Relaxed structures: P4/mmm K2PdCl4(001) on P3221 SiO2(01-11)

2 cells of K2PdCl4(001) on 3 of SiO2(01-11), with [110] along [10-1-1]; the film is strained by +4.4% and −2.3% in the plane and −0.4% along its normal. The learned potential PET-MAD placed the film on the substrate, for up to three pairs of terminations. DFT then relaxed up to 6 Å on each side of the interface, with the rest of the substrate held and the rest of the film rigid, and the same atoms of each slab alone.

The interface (40 Cl, 20 K, 108 O, 10 Pd and 54 Si atoms), relaxed in r2SCAN+rVV10:
232
Lattice="7.311 6.8404 0 -7.311 6.8404 0 0 0 53.76" pbc="T T F"
O -1.329 5.478 6.578
O 3.545 5.478 6.578
O 1.108 12.318 6.578
O -3.066 3.472 7.377
O 1.808 3.472 7.377
O -0.629 10.313 7.377
Si -2.143 4.816 7.692
Si 2.731 4.816 7.692
Si 0.294 11.656 7.692
O -0.113 1.616 7.842
O -2.55 8.456 7.842
O 2.324 8.456 7.842
Si 1.31 2.265 8.262
Si -1.127 9.106 8.262
Si 3.747 9.106 8.262
O -5.008 7.83 8.391
O -0.134 7.83 8.391
O 4.74 7.83 8.391
O -3.228 5.864 8.481
O 1.646 5.864 8.481
Si -3.504 7.403 8.548
Si 1.37 7.403 8.548
Si 6.244 7.403 8.548
O -0.791 12.705 8.481
O -1.294 4.306 9.05
O 3.58 4.306 9.05
O 1.143 11.146 9.05
O 1.1 2.708 9.823
O -1.337 9.549 9.823
O 3.537 9.549 9.823
O -0.722 0.84 10.493
O -3.159 7.68 10.493
O 1.715 7.68 10.493
Si -1.28 4.703 10.582
Si 3.594 4.703 10.582
Si 1.157 11.543 10.582
O -5.162 5.973 10.865
O -0.288 5.973 10.865
O 4.586 5.973 10.865
Si 0.173 2.236 11.015
Si -2.264 9.077 11.015
Si 2.61 9.077 11.015
O -2.695 5.136 11.216
O 2.179 5.136 11.216
O -0.258 11.976 11.216
O -0.857 3.386 11.444
Si -3.714 6.329 11.436
Si 1.16 6.329 11.436
Si 6.034 6.329 11.436
O -3.294 10.226 11.444
O 1.58 10.226 11.444
O 1.107 1.922 12.271
O -1.33 8.762 12.271
O 3.544 8.762 12.271
O -3.767 6.646 13.011
O 1.107 6.646 13.011
O 5.981 6.646 13.011
Si 1.132 2.183 13.866
Si -1.305 9.024 13.866
Si 3.569 9.024 13.866
O -0.762 5.115 14.015
O 4.112 5.115 14.015
O 1.675 11.955 14.015
O -2.782 3.445 14.187
O 2.092 3.444 14.187
O -0.345 10.285 14.187
Si -4.701 6.402 14.302
Si 0.173 6.402 14.302
Si 5.047 6.402 14.302
O -0.345 2.519 14.417
O -2.782 9.36 14.417
O 2.092 9.36 14.417
O -5.636 7.689 14.589
O -0.762 7.689 14.589
O 4.112 7.689 14.589
Si -1.305 3.78 14.737
Si 3.569 3.78 14.737
Si 1.132 10.621 14.737
O -3.767 6.158 15.592
O 1.107 6.158 15.592
O 5.981 6.158 15.592
O -1.33 4.042 16.333
O 3.544 4.042 16.333
O 1.107 10.882 16.333
Si -3.742 6.419 17.188
Si 1.132 6.419 17.188
Si 6.006 6.419 17.188
O 1.675 2.51 17.336
O -0.762 9.351 17.336
O 4.112 9.351 17.336
O -0.345 0.84 17.508
O -2.782 7.68 17.508
O 2.092 7.68 17.508
Si -2.264 3.797 17.623
Si 2.61 3.797 17.623
Si 0.173 10.638 17.623
O -5.219 6.755 17.738
O -0.345 6.755 17.738
O 4.529 6.755 17.738
O -3.199 5.085 17.911
O 1.675 5.085 17.911
O -0.762 11.925 17.911
Si 1.132 1.176 18.059
Si -1.305 8.016 18.059
Si 3.569 8.016 18.059
O -1.33 3.553 18.914
O 3.544 3.553 18.914
O 1.107 10.393 18.914
O 1.107 1.437 19.654
O -1.33 8.277 19.654
O 3.544 8.277 19.654
O 1.612 6.743 20.427
O 6.425 6.847 20.409
Si -1.297 3.869 20.494
Si 3.581 3.865 20.497
Si 1.164 10.709 20.515
O -5.108 5.105 20.743
O -0.284 5.071 20.694
O 4.537 5.112 20.7
Si 0.145 1.125 20.89
Si 2.534 7.997 20.874
O -0.342 11.123 20.93
O -3.068 6.804 21.018
O -2.738 4.178 21.097
O 2.112 4.162 21.062
Si -2.067 8.067 21.076
O 1.66 9.318 21.172
Si 1.155 5.476 21.314
Si -1.322 12.366 21.265
O -0.76 2.503 21.419
Si -3.725 5.4 21.533
O -3.128 9.408 21.469
O -6.227 7.532 22.098
O 3.401 7.544 22.134
O -0.962 8.043 22.233
O 5.959 5.993 22.777
O 1.109 5.847 22.852
O -3.898 5.469 23.135
O 1.194 11.013 23.183
Si -1.173 2.793 23.335
O -0.897 4.331 23.335
Si -3.494 9.643 23.44
O 2.296 2.391 23.565
O 4.215 4.3 23.594
O 4.636 9.241 23.557
Si 1.243 1.17 23.652
Si 3.605 7.969 23.688
Si -1.056 8.057 23.901
O -0.186 1.784 24.056
Si -5.217 5.229 24.092
O -2.626 8.476 24.069
Si 0.213 5.324 24.16
Si 5.254 5.51 24.221
O 2.234 8.591 24.235
Si 1.274 9.88 24.417
O -0.75 6.622 24.483
O -5.675 6.724 24.508
O 4.203 6.752 24.511
O -0.18 9.221 24.564
O 0.963 4.603 25.273
O 2.075 11.009 25.348
O -1.014 11.919 25.253
K 0.186 12.101 27.655
K 0.617 5.128 27.801
Cl 2.054 10.31 29.311
Cl -5.255 6.999 29.377
Cl -1.175 7.005 29.403
Cl 2.151 7.097 29.435
Pd 0.443 8.659 29.419
Pd 0.44 1.805 29.537
Cl -1.184 3.454 29.541
Cl 6.042 7.086 29.496
Cl -1.263 10.221 29.455
Cl 2.153 3.363 29.596
K 4.069 8.728 31.349
K -3.183 8.558 31.351
K 0.481 5.269 31.498
K 0.435 12.072 31.455
Pd 0.45 1.825 33.438
Cl -1.252 3.408 33.435
Cl 2.097 3.463 33.44
Cl -1.196 7.025 33.436
Cl 6.115 7.025 33.436
Cl -5.16 7.083 33.437
Cl 2.151 7.083 33.437
Pd 0.45 8.666 33.438
Cl -1.252 10.249 33.435
Cl 2.097 10.303 33.44
K 0.448 5.244 35.434
K -3.203 8.664 35.435
K 4.108 8.664 35.435
K 0.448 12.084 35.434
Pd 0.45 1.825 37.432
Cl -1.252 3.408 37.429
Cl 2.097 3.463 37.434
Cl -1.196 7.025 37.431
Cl 6.115 7.025 37.431
Cl -5.16 7.083 37.431
Cl 2.151 7.083 37.431
Pd 0.45 8.666 37.432
Cl -1.252 10.249 37.429
Cl 2.097 10.303 37.434
K 0.448 5.244 39.428
K -3.203 8.664 39.429
K 4.108 8.664 39.429
K 0.448 12.084 39.428
Pd 0.45 1.825 41.426
Cl -1.252 3.408 41.424
Cl 2.097 3.463 41.428
Cl -1.196 7.025 41.425
Cl 6.115 7.025 41.425
Cl -5.16 7.083 41.426
Cl 2.151 7.083 41.426
Pd 0.45 8.666 41.426
Cl -1.252 10.249 41.424
Cl 2.097 10.303 41.428
K -3.203 8.668 43.364
K 4.108 8.668 43.364
K 0.45 5.243 43.491
K 0.45 12.084 43.491
Pd 0.452 1.822 45.405
Cl -1.218 3.437 45.449
Cl -5.189 7.046 45.439
Cl -1.214 7.04 45.449
Cl 2.122 7.046 45.439
Cl 6.097 7.04 45.449
Pd 0.452 8.663 45.405
Cl -1.218 10.277 45.449
Cl 2.11 3.446 45.459
Cl 2.11 10.286 45.459
K -3.207 8.664 47.058
K 4.104 8.664 47.058

The strained slab of P4/mmm K2PdCl4(001) alone (40 Cl, 20 K and 10 Pd atoms), relaxed in r2SCAN+rVV10:
70
Lattice="7.311 6.8404 0 -7.311 6.8404 0 0 0 33.6" pbc="T T F"
K 0.451 5.261 7.166
K 0.452 12.101 7.167
Pd 0.456 1.838 8.901
Cl -1.204 3.45 8.87
Cl 2.116 3.45 8.865
Cl -5.195 7.066 8.87
Cl -1.204 7.067 8.875
Cl 2.115 7.066 8.869
Cl 6.107 7.067 8.876
Pd 0.456 8.678 8.901
Cl -1.204 10.291 8.871
Cl 2.116 10.29 8.866
K -3.2 8.682 10.777
K 4.11 8.681 10.776
K 0.459 5.258 10.92
K 0.46 12.099 10.921
Pd 0.458 1.841 12.863
Cl -1.244 3.424 12.86
Cl 2.105 3.478 12.865
Cl -1.188 7.04 12.861
Cl 6.123 7.04 12.861
Cl -5.152 7.098 12.862
Cl 2.159 7.098 12.862
Pd 0.458 8.681 12.863
Cl -1.244 10.264 12.86
Cl 2.105 10.319 12.865
K 0.456 5.259 14.859
K -3.195 8.679 14.86
K 4.116 8.679 14.86
K 0.456 12.1 14.859
Pd 0.458 1.841 16.857
Cl -1.244 3.424 16.855
Cl 2.105 3.478 16.859
Cl -1.188 7.04 16.856
Cl 6.123 7.04 16.856
Cl -5.152 7.098 16.856
Cl 2.159 7.098 16.856
Pd 0.458 8.681 16.857
Cl -1.244 10.264 16.855
Cl 2.105 10.319 16.859
K 0.456 5.259 18.853
K -3.195 8.679 18.854
K 4.116 8.679 18.854
K 0.456 12.1 18.853
Cl -1.244 3.424 20.849
Cl -1.244 10.264 20.849
Pd 0.458 1.841 20.852
Cl 2.105 3.478 20.854
Cl -1.188 7.04 20.85
Cl 6.123 7.04 20.85
Cl -5.152 7.098 20.851
Cl 2.159 7.098 20.851
Pd 0.458 8.681 20.852
Cl 2.105 10.319 20.854
K -3.194 8.683 22.79
K 4.117 8.683 22.79
K 0.458 5.258 22.916
K 0.458 12.099 22.916
Pd 0.46 1.837 24.831
Pd 0.46 8.678 24.831
Cl -1.21 3.452 24.874
Cl 2.119 3.461 24.884
Cl -5.181 7.062 24.864
Cl -1.206 7.056 24.874
Cl 2.13 7.062 24.864
Cl 6.105 7.056 24.874
Cl -1.21 10.293 24.874
Cl 2.119 10.301 24.884
K -3.199 8.679 26.483
K 4.112 8.679 26.483
